Relaxed structures: Pm-3m SrMg(100) on I4/mmm Ba2SnO4(001)

1 cell of SrMg(100) on 1 of Ba2SnO4(001), with [001] along [010]; the film is strained by −0.8% and −0.8% in the plane and +0.8% along its normal. The learned potential PET-MAD placed the film on the substrate, for up to three pairs of terminations. DFT then relaxed up to 6 Å on each side of the interface, with the rest of the substrate held and the rest of the film rigid, and the same atoms of each slab alone.

The interface (6 Ba, 3 Mg, 12 O, 3 Sn and 3 Sr atoms), relaxed in r2SCAN+rVV10:
27
Lattice="4.1438 0 0 0 4.1438 0 0 0 43.2" pbc="T T F"
O 4.139 0.004 6.521
Ba 2.072 2.072 6.619
O 2.069 0.001 8.563
Sn 4.14 0.001 8.56
O 4.142 2.074 8.563
Ba 2.067 2.071 10.505
O 4.143 0.005 10.629
O 2.072 2.072 13.126
Ba 0 0 13.251
O 2.072 0 15.197
O 0 2.072 15.197
Sn 2.072 2.072 15.197
Ba 0 0 17.143
O 2.072 2.072 17.268
O 0.006 4.136 19.782
Ba 2.077 2.066 19.901
Sn 0.007 4.135 21.848
O 0.007 2.063 21.861
O 2.079 4.136 21.861
Ba 2.079 2.063 23.807
O 0.007 4.136 23.926
Mg 0.008 4.135 25.95
Sr 2.081 2.062 28.193
Mg 0.009 4.133 30.322
Sr 2.081 2.061 32.35
Mg 0.006 4.128 34.445
Sr 2.076 2.059 36.536

The strained slab of Pm-3m SrMg(100) alone (3 Mg and 3 Sr atoms), relaxed in r2SCAN+rVV10:
6
Lattice="4.1438 0 0 0 4.1438 0 0 0 24" pbc="T T F"
Mg 0.009 4.132 6.858
Sr 2.081 2.06 8.919
Mg 0.011 4.13 10.957
Sr 2.083 2.057 13.037
Mg 0.008 4.125 15.132
Sr 2.078 2.055 17.224

The interface (6 Ba, 3 Mg, 12 O, 3 Sn and 3 Sr atoms), relaxed in r2SCAN+rVV10:
27
Lattice="4.1438 0 0 0 4.1438 0 0 0 44.8" pbc="T T F"
O 4.139 0.004 7.266
Ba 2.072 2.072 7.363
O 2.069 0.001 9.307
Sn 4.14 0.001 9.305
O 4.142 2.074 9.308
Ba 2.067 2.071 11.25
O 4.143 0.005 11.374
O 2.072 2.072 13.87
Ba 0 0 13.995
O 2.072 0 15.941
O 0 2.072 15.941
Sn 2.072 2.072 15.941
Ba 0 0 17.888
O 2.072 2.072 18.012
O 0.002 4.14 20.525
Ba 2.074 2.068 20.63
O 0.003 2.067 22.587
Sn 0.003 4.139 22.588
O 2.075 4.139 22.587
Ba 2.075 2.067 24.491
O 0.003 4.139 24.661
Sr 0.004 4.138 27.182
Mg 2.076 2.065 29.163
Sr 0.005 4.137 31.303
Mg 2.077 2.064 33.342
Sr 0.001 4.133 35.45
Mg 2.073 2.061 37.525

The strained slab of Pm-3m SrMg(100) alone (3 Mg and 3 Sr atoms), relaxed in r2SCAN+rVV10:
6
Lattice="4.1438 0 0 0 4.1438 0 0 0 24" pbc="T T F"
Sr 0.004 4.14 6.782
Mg 2.079 2.065 8.863
Sr 0.006 4.136 10.948
Mg 2.078 2.062 13.036
Sr 0.002 4.131 15.143
Mg 2.074 2.059 17.218
